Relaxed structures from a DFT study of a vacancy of O at the 180° domain wall on (010) in polar orthorhombic (Pca21) HfO2

They can include metastable forms and reference structures, such as a clean host or a free molecule. Learned potentials proposed many of the starting structures, and made any amorphous part.

The defect with the wall at one place (Hf144O287, charge +2), relaxed in r2SCAN+rVV10:
431
Lattice="10.0866 5.2312 0 0 10.4624 0 -0.0006 0.0002 45.3435" pbc="T T T"
O 1.22 1.077 -0.003
O 1.222 3.775 0.022
O 6.265 3.775 0.023
O 1.22 6.309 -0.003
O 6.263 6.309 -0.003
O 3.736 6.784 0.012
O 8.779 6.785 0.012
O 1.222 9.007 0.022
O 6.265 9.007 0.022
O 6.263 11.54 -0.003
O 3.736 12.016 0.012
O 8.779 12.016 0.012
Hf 0.04 2.52 1.22
Hf 2.548 5.316 1.214
Hf 7.591 5.316 1.214
Hf 0.04 7.751 1.22
Hf 5.083 7.751 1.22
Hf 2.548 10.547 1.214
Hf 7.591 10.547 1.214
Hf 5.083 12.982 1.22
O 1.755 1.872 2.244
O 4.282 5.938 2.236
O 9.325 5.938 2.236
O 1.755 7.103 2.244
O 6.799 7.104 2.244
O 4.282 11.169 2.236
O 9.325 11.169 2.236
O 6.798 12.335 2.244
O 4.209 3.354 2.838
O 1.691 4.458 2.838
O 6.734 4.458 2.837
O 4.209 8.585 2.838
O 9.252 8.585 2.838
O 1.691 9.689 2.838
O 6.734 9.689 2.837
O 9.252 13.816 2.838
Hf 2.477 2.75 3.885
Hf 4.998 5.061 3.879
Hf 2.477 7.981 3.885
Hf 7.521 7.981 3.885
Hf 4.998 10.292 3.879
Hf 10.041 10.292 3.879
Hf 7.521 13.212 3.885
Hf 10.041 15.523 3.879
O 1.226 1.183 4.876
O 1.226 6.414 4.876
O 6.269 6.414 4.876
O 3.747 6.619 4.876
O 8.79 6.619 4.875
O 6.269 11.646 4.876
O 3.747 11.851 4.876
O 8.79 11.851 4.876
O 1.234 3.805 5.254
O 6.277 3.806 5.254
O 3.756 3.996 5.253
O 1.233 9.037 5.254
O 6.277 9.037 5.254
O 3.756 9.228 5.253
O 8.8 9.227 5.253
O 8.8 14.459 5.253
Hf 2.49 5.37 6.225
Hf 7.533 5.37 6.224
Hf 5.012 7.657 6.222
Hf 10.056 7.657 6.223
Hf 2.49 10.601 6.225
Hf 7.533 10.601 6.224
Hf 5.012 12.889 6.223
Hf 10.056 12.888 6.223
O 1.789 1.894 7.222
O 4.313 5.896 7.22
O 9.356 5.896 7.22
O 1.79 7.125 7.221
O 6.834 7.126 7.22
O 4.313 11.128 7.221
O 9.356 11.128 7.221
O 6.833 12.357 7.221
O 4.314 3.274 7.937
O 1.795 4.512 7.938
O 6.838 4.511 7.936
O 4.315 8.505 7.937
O 9.358 8.505 7.936
O 1.795 9.743 7.938
O 6.838 9.743 7.936
O 9.359 13.737 7.937
Hf 2.488 2.753 8.904
Hf 5.009 5.029 8.901
Hf 2.488 7.983 8.904
Hf 7.532 7.984 8.903
Hf 5.009 10.26 8.901
Hf 10.053 10.26 8.901
Hf 7.532 13.215 8.903
Hf 10.053 15.491 8.901
O 1.222 1.191 9.889
O 1.222 6.422 9.886
O 6.265 6.423 9.883
O 3.742 6.584 9.886
O 8.786 6.584 9.886
O 6.264 11.653 9.886
O 3.741 11.815 9.888
O 8.785 11.816 9.887
O 1.235 3.803 10.295
O 6.278 3.804 10.29
O 3.757 3.97 10.293
O 1.235 9.035 10.293
O 6.278 9.035 10.291
O 3.757 9.202 10.292
O 8.801 9.201 10.291
O 8.801 14.433 10.293
Hf 2.488 5.361 11.234
Hf 7.53 5.363 11.23
Hf 5.01 7.639 11.23
Hf 10.052 7.638 11.23
Hf 2.487 10.591 11.233
Hf 7.53 10.591 11.232
Hf 5.01 12.871 11.23
Hf 10.053 12.87 11.23
O 1.785 1.875 12.248
O 4.32 5.88 12.234
O 9.355 5.885 12.244
O 1.795 7.113 12.236
O 6.837 7.114 12.235
O 4.313 11.116 12.239
O 9.36 11.114 12.239
O 6.837 12.342 12.236
O 4.331 3.252 12.963
O 1.816 4.503 12.967
O 6.853 4.501 12.954
O 4.329 8.486 12.96
O 9.374 8.486 12.958
O 1.81 9.737 12.967
O 6.853 9.735 12.959
O 9.38 13.723 12.962
Hf 2.501 2.735 13.917
Hf 5.024 5.013 13.907
Hf 2.495 7.971 13.914
Hf 7.547 7.97 13.912
Hf 5.019 10.246 13.909
Hf 10.065 10.244 13.91
Hf 7.547 13.206 13.906
Hf 10.069 15.483 13.915
O 1.236 1.173 14.941
O 1.222 6.408 14.904
O 6.281 6.398 14.902
O 3.747 6.567 14.9
O 8.797 6.576 14.923
O 6.268 11.642 14.911
O 3.747 11.808 14.921
O 8.79 11.81 14.905
O 1.251 3.768 15.317
O 6.3 3.786 15.307
O 3.779 3.961 15.315
O 1.251 9.017 15.323
O 6.291 9.015 15.302
O 3.767 9.198 15.301
O 8.816 9.199 15.305
O 8.818 14.43 15.306
Hf 2.49 5.336 16.235
Hf 5.017 7.623 16.22
Hf 7.544 10.584 16.233
Hf 5.029 12.869 16.242
Hf 10.048 12.869 16.248
Hf 7.547 5.338 16.258
Hf 10.05 7.622 16.265
Hf 2.495 10.565 16.257
O 4.282 5.891 17.287
O 9.339 5.877 17.305
O 1.754 7.07 17.263
O 6.805 7.074 17.264
O 4.282 11.144 17.278
O 9.338 11.135 17.273
O 6.825 12.321 17.286
O 1.71 1.797 17.379
O 1.825 4.46 17.945
O 4.344 8.49 17.92
O 6.857 9.721 17.947
O 4.338 3.252 17.982
O 6.843 4.481 17.975
O 9.346 8.507 17.951
O 1.842 9.719 18.006
O 9.387 13.748 17.978
Hf 2.57 2.698 18.934
Hf 0.016 5.017 18.902
Hf 5.054 5.026 18.929
Hf 2.552 7.893 18.889
Hf 7.542 7.951 18.896
Hf 5.069 10.258 18.888
Hf 7.583 13.193 18.939
Hf 0.051 10.25 18.964
O 8.819 6.632 19.925
O 1.268 6.295 19.991
O 6.307 6.356 19.987
O 3.784 6.574 19.985
O 6.293 11.612 19.98
O 3.78 11.771 20.023
O 8.821 11.85 19.995
O 1.246 3.668 20.218
O 3.831 9.186 20.2
O 6.315 3.727 20.339
O 3.782 3.994 20.311
O 1.296 8.837 20.265
O 6.311 8.954 20.278
O 8.817 9.254 20.293
O 8.858 14.494 20.314
O 1.251 1.066 20.366
Hf 9.95 7.737 21.228
Hf 2.489 5.28 21.306
Hf 7.561 5.314 21.325
Hf 5.024 7.653 21.31
Hf 2.6 10.287 21.332
Hf 7.495 10.542 21.309
Hf 4.984 12.922 21.302
Hf 10.046 12.872 21.352
O 9.263 6.033 22.377
O 4.064 6.065 22.459
O 1.506 6.771 22.516
O 6.626 6.966 22.458
O 9.084 11.199 22.458
O 6.452 12.11 22.508
O 1.613 4.011 22.725
O 3.989 8.749 22.697
O 3.646 11.489 22.678
O 1.489 9.531 22.791
O 6.589 9.583 22.837
O 4.286 3.439 22.921
O 6.759 4.427 22.928
O 9.181 8.552 22.88
O 9.152 13.757 22.905
Hf 0.111 5.025 23.871
Hf 5.068 10.43 23.935
Hf 5.107 5.177 23.967
Hf 2.492 7.878 23.979
Hf 7.551 7.911 24.018
Hf 7.513 13.109 24.016
Hf 10.044 15.528 23.96
Hf 2.709 2.656 24.073
O 1.395 1.047 24.77
O 1.22 6.287 25.105
O 3.688 9.441 25.083
O 8.755 9.457 25.123
O 6.239 11.606 25.137
O 1.218 3.61 25.195
O 6.214 3.703 25.211
O 3.688 4.208 25.15
O 6.31 6.408 25.177
O 8.858 6.728 25.206
O 3.759 6.771 25.187
O 1.173 8.86 25.179
O 6.208 8.962 25.161
O 8.7 14.625 25.181
O 8.707 11.998 25.313
O 3.757 11.994 25.412
Hf 2.363 5.176 26.436
Hf 7.45 5.19 26.439
Hf 4.887 8.029 26.443
Hf 2.398 10.426 26.375
Hf 7.45 10.456 26.405
Hf 4.917 2.818 26.529
Hf 9.874 8.049 26.473
Hf 9.891 13.223 26.465
O 0.632 4.58 27.415
O 5.715 4.605 27.438
O 3.166 8.681 27.394
O 8.185 8.688 27.419
O 0.633 9.845 27.352
O 5.685 9.829 27.4
O 3.199 3.461 27.468
O 8.231 13.919 27.49
O 0.795 1.905 27.939
O 3.284 6.095 27.984
O 8.339 6.125 27.985
O 0.774 7.141 27.997
O 5.787 7.168 28.017
O 3.254 11.287 28.022
O 8.325 11.32 28.017
O 5.821 12.377 28.038
Hf 2.475 2.513 29.099
Hf 10.038 5.446 29.065
Hf 4.983 5.461 29.107
Hf 2.48 7.765 29.082
Hf 7.501 7.768 29.108
Hf 4.986 10.674 29.087
Hf 10.035 10.688 29.106
Hf 7.525 12.988 29.137
O 1.179 3.876 30.041
O 1.183 9.116 30.024
O 3.705 9.323 30.049
O 8.744 9.329 30.047
O 6.229 3.884 30.059
O 3.708 4.101 30.064
O 6.22 9.115 30.056
O 8.76 14.569 30.064
O 1.199 1.274 30.401
O 1.215 6.517 30.421
O 6.252 6.513 30.429
O 3.727 6.703 30.422
O 8.771 6.7 30.415
O 6.249 11.737 30.441
O 3.728 11.929 30.434
O 8.782 11.925 30.447
Hf 4.978 2.845 31.446
Hf 2.452 5.127 31.441
Hf 7.503 5.129 31.442
Hf 4.972 8.077 31.447
Hf 10.018 8.071 31.436
Hf 2.455 10.363 31.432
Hf 7.494 10.357 31.446
Hf 10.033 13.315 31.441
O 3.15 3.365 32.4
O 0.626 4.605 32.389
O 5.681 4.604 32.402
O 3.145 8.596 32.392
O 8.194 8.589 32.393
O 0.638 9.838 32.39
O 5.674 9.831 32.403
O 8.201 13.824 32.397
O 0.656 1.973 33.101
O 3.177 5.989 33.106
O 8.223 5.989 33.109
O 0.651 7.206 33.109
O 5.694 7.207 33.112
O 3.175 11.216 33.106
O 8.211 11.213 33.117
O 5.692 12.44 33.116
Hf 2.474 2.501 34.117
Hf 4.995 5.453 34.122
Hf 10.039 5.454 34.119
Hf 2.474 7.734 34.118
Hf 7.516 7.734 34.12
Hf 4.994 10.687 34.123
Hf 10.036 10.684 34.118
Hf 7.517 12.966 34.118
O 1.202 3.89 35.059
O 6.247 3.891 35.065
O 3.725 4.06 35.063
O 1.202 9.122 35.06
O 6.246 9.122 35.064
O 3.725 9.291 35.062
O 8.769 9.291 35.062
O 8.77 14.524 35.062
O 1.216 1.277 35.463
O 1.217 6.508 35.464
O 6.261 6.508 35.466
O 3.737 6.673 35.466
O 8.782 6.672 35.465
O 6.26 11.74 35.469
O 3.737 11.903 35.467
O 8.782 11.904 35.467
Hf 2.471 5.11 36.448
Hf 7.515 5.11 36.448
Hf 2.471 10.341 36.448
Hf 7.515 10.342 36.448
Hf 10.037 13.296 36.45
Hf 4.994 2.833 36.451
Hf 4.994 8.065 36.451
Hf 10.037 8.065 36.45
O 3.165 3.351 37.417
O 0.645 4.588 37.416
O 5.69 4.587 37.419
O 3.165 8.583 37.416
O 8.209 8.582 37.417
O 0.646 9.819 37.417
O 5.689 9.818 37.418
O 8.21 13.813 37.417
O 0.647 1.965 38.132
O 3.17 5.968 38.132
O 8.213 5.969 38.133
O 0.647 7.197 38.132
O 5.69 7.197 38.133
O 3.169 11.199 38.132
O 8.212 11.199 38.133
O 5.689 12.429 38.134
Hf 2.469 2.493 39.127
Hf 4.99 5.436 39.129
Hf 10.033 5.436 39.129
Hf 2.469 7.724 39.127
Hf 7.512 7.724 39.127
Hf 4.99 10.667 39.129
Hf 10.033 10.668 39.128
Hf 7.512 12.955 39.127
O 1.203 3.866 40.1
O 6.246 3.866 40.101
O 3.726 4.057 40.1
O 1.203 9.097 40.1
O 6.246 9.097 40.101
O 3.726 9.288 40.1
O 8.769 9.288 40.1
O 8.769 14.519 40.1
O 1.211 1.243 40.477
O 1.211 6.474 40.477
O 6.254 6.474 40.478
O 3.732 6.679 40.477
O 8.775 6.679 40.477
O 6.255 11.705 40.478
O 3.732 11.911 40.477
O 8.775 11.911 40.477
Hf 5.004 2.802 41.472
Hf 2.481 5.112 41.466
Hf 7.524 5.112 41.466
Hf 5.004 8.033 41.472
Hf 10.047 8.033 41.472
Hf 2.481 10.344 41.466
Hf 7.524 10.344 41.466
Hf 10.047 13.264 41.472
O 3.269 3.406 42.517
O 0.751 4.508 42.516
O 5.794 4.507 42.517
O 3.269 8.637 42.517
O 8.313 8.637 42.517
O 0.751 9.739 42.516
O 5.794 9.739 42.517
O 8.312 13.868 42.517
O 0.675 1.924 43.117
O 3.202 5.99 43.109
O 8.245 5.99 43.109
O 0.675 7.155 43.117
O 5.718 7.155 43.117
O 3.202 11.221 43.109
O 8.245 11.222 43.109
O 5.718 12.387 43.117
Hf 2.409 2.546 44.137
Hf 4.917 5.342 44.131
Hf 9.96 5.342 44.131
Hf 2.409 7.777 44.137
Hf 7.452 7.777 44.137
Hf 4.917 10.573 44.131
Hf 9.96 10.573 44.131
Hf 7.452 13.009 44.137
O 3.738 4.087 45.332
O 3.738 9.318 45.333
O 8.781 9.318 45.332
O 8.781 14.549 45.332

The defect with the wall at one place (Hf144O287, charge +2), relaxed in r2SCAN+rVV10:
431
Lattice="10.0866 5.2312 0 0 10.4624 0 -0.0006 0.0002 45.3435" pbc="T T T"
O 1.212 1.068 0.006
O 1.21 3.766 0.003
O 6.254 3.766 0.003
O 3.733 4.077 0.008
O 1.212 6.299 0.006
O 6.256 6.299 0.006
O 3.734 6.775 0.005
O 8.778 6.775 0.005
O 1.21 8.997 0.003
O 6.254 8.997 0.003
O 3.733 9.308 0.008
O 8.776 9.308 0.008
O 6.256 11.53 0.006
O 3.734 12.006 0.005
O 8.778 12.006 0.005
O 8.776 14.539 0.008
Hf 0.025 2.524 1.219
Hf 2.548 5.319 1.22
Hf 7.591 5.319 1.221
Hf 0.025 7.756 1.219
Hf 5.069 7.756 1.219
Hf 2.548 10.551 1.221
Hf 7.591 10.551 1.22
Hf 5.069 12.987 1.219
O 1.749 1.888 2.241
O 4.271 5.955 2.242
O 9.314 5.954 2.242
O 1.749 7.119 2.241
O 6.793 7.119 2.24
O 4.271 11.186 2.242
O 9.314 11.186 2.242
O 6.793 12.35 2.24
O 4.198 3.37 2.837
O 1.677 4.471 2.836
O 6.72 4.471 2.836
O 4.199 8.601 2.837
O 9.242 8.601 2.837
O 1.677 9.702 2.836
O 6.72 9.702 2.836
O 9.242 13.832 2.837
Hf 2.466 2.765 3.884
Hf 4.987 5.075 3.884
Hf 2.466 7.996 3.884
Hf 7.509 7.996 3.884
Hf 4.987 10.307 3.884
Hf 10.031 10.307 3.884
Hf 7.509 13.227 3.884
Hf 10.031 15.538 3.884
O 1.215 1.201 4.876
O 1.215 6.432 4.876
O 6.258 6.432 4.875
O 3.736 6.638 4.876
O 8.779 6.638 4.876
O 6.258 11.663 4.875
O 3.736 11.869 4.877
O 8.779 11.869 4.876
O 1.222 3.824 5.253
O 6.265 3.824 5.253
O 3.743 4.015 5.253
O 1.222 9.055 5.253
O 6.265 9.055 5.253
O 3.743 9.247 5.253
O 8.787 9.246 5.253
O 8.787 14.477 5.253
Hf 2.478 5.391 6.226
Hf 7.521 5.391 6.225
Hf 5 7.679 6.225
Hf 10.043 7.678 6.225
Hf 2.478 10.622 6.226
Hf 7.521 10.622 6.225
Hf 5 12.91 6.225
Hf 10.043 12.91 6.225
O 1.777 1.917 7.221
O 4.3 5.92 7.219
O 9.343 5.919 7.22
O 1.778 7.149 7.221
O 6.821 7.149 7.219
O 4.299 11.151 7.22
O 9.343 11.151 7.221
O 6.821 12.38 7.219
O 4.299 3.299 7.936
O 1.779 4.537 7.938
O 6.822 4.537 7.935
O 4.3 8.53 7.937
O 9.344 8.531 7.936
O 1.779 9.768 7.938
O 6.821 9.768 7.936
O 9.344 13.762 7.937
Hf 2.472 2.78 8.905
Hf 4.993 5.055 8.903
Hf 2.472 8.011 8.905
Hf 7.515 8.012 8.903
Hf 4.993 10.286 8.903
Hf 10.037 10.287 8.904
Hf 7.516 13.242 8.903
Hf 10.037 15.518 8.903
O 1.206 1.221 9.888
O 1.205 6.452 9.886
O 6.248 6.453 9.883
O 3.726 6.614 9.885
O 8.771 6.614 9.885
O 6.247 11.683 9.884
O 3.725 11.845 9.887
O 8.77 11.845 9.886
O 1.218 3.834 10.295
O 6.261 3.834 10.289
O 3.739 4 10.292
O 1.218 9.066 10.294
O 6.261 9.066 10.29
O 3.739 9.232 10.292
O 8.783 9.231 10.291
O 8.783 14.463 10.292
Hf 2.47 5.394 11.234
Hf 7.513 5.395 11.23
Hf 4.992 7.671 11.232
Hf 10.034 7.67 11.232
Hf 2.47 10.624 11.234
Hf 7.513 10.624 11.231
Hf 4.992 12.903 11.23
Hf 10.035 12.902 11.233
O 1.771 1.911 12.245
O 4.302 5.914 12.232
O 9.341 5.917 12.24
O 1.779 7.148 12.236
O 6.823 7.15 12.232
O 4.298 11.148 12.237
O 9.344 11.147 12.237
O 6.823 12.379 12.231
O 4.311 3.288 12.961
O 1.794 4.54 12.968
O 6.832 4.539 12.953
O 4.311 8.52 12.961
O 9.357 8.522 12.96
O 1.792 9.774 12.968
O 6.833 9.772 12.959
O 9.362 13.758 12.962
Hf 2.478 2.776 13.917
Hf 4.999 5.049 13.908
Hf 2.474 8.01 13.915
Hf 7.523 8.009 13.911
Hf 4.997 10.283 13.913
Hf 10.044 10.281 13.912
Hf 7.522 13.245 13.905
Hf 10.048 15.52 13.916
O 1.214 1.219 14.933
O 1.203 6.449 14.904
O 6.253 6.444 14.893
O 3.724 6.603 14.899
O 8.775 6.613 14.911
O 6.247 11.686 14.9
O 3.725 11.847 14.915
O 8.77 11.845 14.897
O 1.229 3.817 15.325
O 6.273 3.83 15.303
O 3.751 3.998 15.313
O 1.229 9.064 15.326
O 6.267 9.062 15.303
O 3.743 9.23 15.306
O 8.791 9.233 15.308
O 8.793 14.463 15.305
Hf 2.473 5.379 16.242
Hf 7.52 5.383 16.244
Hf 4.994 7.661 16.225
Hf 7.519 10.629 16.226
Hf 5.005 12.909 16.246
Hf 10.03 12.906 16.238
Hf 10.03 7.663 16.26
Hf 2.48 10.617 16.255
O 1.763 7.134 17.247
O 6.812 7.136 17.236
O 4.304 11.155 17.243
O 4.287 5.918 17.265
O 9.339 5.906 17.272
O 9.34 11.163 17.253
O 6.827 12.377 17.262
O 1.718 1.862 17.355
O 4.33 8.517 17.948
O 4.3 3.286 17.983
O 1.799 4.523 17.979
O 6.822 4.53 17.964
O 9.341 8.535 17.968
O 1.834 9.781 18.02
O 6.839 9.774 17.952
O 9.378 13.784 17.979
Hf 5.011 5.048 18.934
Hf 2.51 7.948 18.901
Hf 7.496 8.009 18.895
Hf 0.006 10.284 18.94
Hf 5.035 10.288 18.895
Hf 10.056 10.295 18.91
Hf 7.541 13.249 18.934
Hf 2.503 2.77 18.958
O 1.234 6.397 19.937
O 6.274 6.429 19.926
O 3.752 6.594 19.937
O 8.78 6.634 19.877
O 6.258 11.678 19.939
O 3.747 11.806 19.927
O 8.789 11.865 19.928
O 1.243 1.215 20.267
O 1.213 3.778 20.324
O 6.287 3.821 20.328
O 3.752 3.99 20.342
O 1.265 8.972 20.292
O 6.277 9.053 20.304
O 3.801 9.186 20.269
O 8.765 9.258 20.29
O 8.828 14.494 20.317
Hf 9.885 7.756 21.2
Hf 2.58 10.429 21.226
Hf 2.486 5.379 21.294
Hf 7.544 5.38 21.283
Hf 5.032 7.654 21.288
Hf 7.51 10.636 21.287
Hf 5 12.917 21.29
Hf 10.05 12.892 21.291
O 4.28 5.943 22.307
O 9.364 6 22.28
O 1.761 7.087 22.323
O 6.825 7.139 22.281
O 9.323 11.157 22.287
O 6.758 12.351 22.315
O 4.077 11.291 22.387
O 1.739 4.282 22.89
O 4.242 8.623 22.905
O 1.731 9.82 22.929
O 4.304 3.352 22.996
O 6.838 4.538 22.976
O 9.317 8.56 22.952
O 6.769 9.754 22.951
O 9.33 13.798 22.957
Hf 5.057 5.106 23.981
Hf 2.496 8.034 23.984
Hf 7.536 8.011 23.979
Hf 5.02 10.336 23.991
Hf 10.065 10.304 23.977
Hf 7.537 13.235 23.987
Hf 10.035 15.551 23.966
Hf 2.617 2.883 24.175
O 1.296 1.292 24.816
O 1.261 6.452 24.931
O 8.826 11.881 24.948
O 6.309 6.446 24.964
O 3.781 6.692 24.957
O 8.824 6.655 24.959
O 6.316 11.657 24.98
O 3.827 11.916 25.037
O 6.275 3.818 25.322
O 1.23 9.095 25.31
O 6.277 9.054 25.316
O 3.759 9.305 25.304
O 8.806 9.273 25.296
O 8.791 14.498 25.321
O 1.247 3.89 25.375
O 3.762 4.079 25.359
Hf 10.045 7.72 26.336
Hf 2.493 10.643 26.337
Hf 10.043 12.955 26.329
Hf 7.539 5.386 26.351
Hf 2.474 5.452 26.382
Hf 5.022 7.721 26.353
Hf 7.553 10.605 26.35
Hf 5.074 12.935 26.411
O 1.719 1.907 27.311
O 9.294 5.995 27.35
O 4.234 6.003 27.369
O 1.708 7.146 27.355
O 6.758 7.104 27.369
O 4.22 11.226 27.4
O 9.301 11.222 27.352
O 6.782 12.32 27.387
O 9.302 8.598 27.944
O 4.271 3.359 27.984
O 1.763 4.539 27.992
O 6.776 4.502 27.957
O 4.264 8.594 27.962
O 6.783 9.738 27.963
O 1.753 9.77 27.958
O 9.305 13.822 27.957
Hf 2.541 2.716 29.012
Hf 0.02 5.159 29.023
Hf 5.058 5.158 29.026
Hf 7.582 7.948 29.02
Hf 2.549 7.961 29.019
Hf 0.019 10.383 29.013
Hf 5.066 10.383 29.03
Hf 7.594 13.183 29.038
O 1.257 1.157 30.161
O 1.179 3.687 30.204
O 6.224 3.693 30.21
O 3.699 4.178 30.211
O 1.253 6.393 30.186
O 6.3 6.384 30.184
O 3.777 6.717 30.174
O 8.824 6.713 30.167
O 1.182 8.928 30.198
O 6.224 8.916 30.21
O 3.703 9.411 30.21
O 8.746 9.406 30.202
O 6.298 11.619 30.19
O 3.77 11.948 30.191
O 8.824 11.942 30.179
O 8.748 14.64 30.207
Hf 9.947 7.944 31.448
Hf 2.382 10.39 31.45
Hf 4.903 2.717 31.455
Hf 2.378 5.148 31.454
Hf 7.424 5.146 31.455
Hf 4.901 7.945 31.457
Hf 7.426 10.375 31.456
Hf 9.959 13.179 31.451
O 0.665 4.503 32.447
O 3.186 8.592 32.446
O 8.233 8.585 32.445
O 0.669 9.736 32.443
O 5.712 9.734 32.45
O 8.237 13.815 32.445
O 3.19 3.362 32.453
O 5.716 4.504 32.453
O 0.785 1.838 33.006
O 3.304 6.023 33.01
O 8.347 6.019 33.013
O 0.779 7.072 33.016
O 5.823 7.073 33.017
O 8.341 11.245 33.019
O 3.302 11.25 33.017
O 5.819 12.306 33.019
Hf 2.481 2.47 34.111
Hf 5.001 5.388 34.113
Hf 10.046 5.387 34.109
Hf 2.481 7.703 34.11
Hf 7.524 7.702 34.11
Hf 5.002 10.62 34.112
Hf 10.044 10.618 34.111
Hf 7.524 12.933 34.109
O 1.193 3.816 35.074
O 6.237 3.817 35.076
O 3.715 4.041 35.077
O 1.194 9.049 35.073
O 6.237 9.048 35.076
O 3.715 9.271 35.075
O 8.758 9.27 35.075
O 8.759 14.502 35.073
O 1.211 1.214 35.442
O 1.212 6.446 35.444
O 6.255 6.446 35.446
O 3.732 6.643 35.444
O 8.776 6.641 35.443
O 6.255 11.677 35.447
O 3.732 11.873 35.446
O 8.776 11.873 35.445
Hf 4.985 2.784 36.456
Hf 2.462 5.072 36.455
Hf 7.506 5.071 36.454
Hf 4.984 8.015 36.456
Hf 10.027 8.014 36.455
Hf 2.462 10.303 36.454
Hf 7.505 10.303 36.454
Hf 10.028 13.246 36.454
O 3.168 3.314 37.425
O 0.647 4.54 37.424
O 5.691 4.54 37.425
O 3.168 8.545 37.424
O 8.212 8.544 37.424
O 0.647 9.771 37.424
O 5.69 9.771 37.425
O 8.212 13.775 37.424
O 0.657 1.917 38.125
O 3.179 5.935 38.126
O 8.222 5.935 38.125
O 0.656 7.148 38.125
O 5.699 7.149 38.126
O 3.179 11.166 38.126
O 8.222 11.166 38.126
O 5.699 12.38 38.127
Hf 2.467 2.455 39.13
Hf 4.988 5.395 39.13
Hf 10.032 5.395 39.13
Hf 2.467 7.687 39.13
Hf 7.51 7.687 39.13
Hf 4.988 10.626 39.131
Hf 10.031 10.626 39.13
Hf 7.511 12.918 39.13
O 1.2 3.826 40.103
O 6.243 3.826 40.104
O 3.721 4.023 40.104
O 1.199 9.057 40.103
O 6.243 9.057 40.104
O 3.721 9.254 40.103
O 8.764 9.254 40.103
O 8.765 14.486 40.103
O 1.208 1.204 40.476
O 1.208 6.435 40.476
O 6.252 6.435 40.477
O 3.729 6.645 40.477
O 8.773 6.645 40.477
O 6.252 11.667 40.477
O 3.729 11.876 40.478
O 8.773 11.876 40.477
Hf 5 2.768 41.473
Hf 2.477 5.08 41.472
Hf 7.521 5.08 41.472
Hf 4.999 7.999 41.473
Hf 10.043 7.999 41.472
Hf 2.477 10.311 41.472
Hf 7.521 10.311 41.472
Hf 10.043 13.23 41.472
O 3.268 3.373 42.52
O 0.746 4.473 42.519
O 5.789 4.473 42.519
O 3.268 8.604 42.52
O 8.311 8.604 42.52
O 0.746 9.705 42.519
O 5.789 9.705 42.519
O 8.311 13.835 42.52
O 0.676 1.887 43.112
O 3.197 5.957 43.114
O 8.241 5.957 43.114
O 0.676 7.119 43.112
O 5.719 7.119 43.112
O 3.197 11.188 43.114
O 8.241 11.188 43.114
O 5.719 12.35 43.113
Hf 2.398 2.524 44.136
Hf 4.92 5.318 44.138
Hf 9.963 5.318 44.138
Hf 2.398 7.755 44.136
Hf 7.441 7.755 44.136
Hf 4.92 10.549 44.138
Hf 9.963 10.549 44.138
Hf 7.441 12.986 44.136
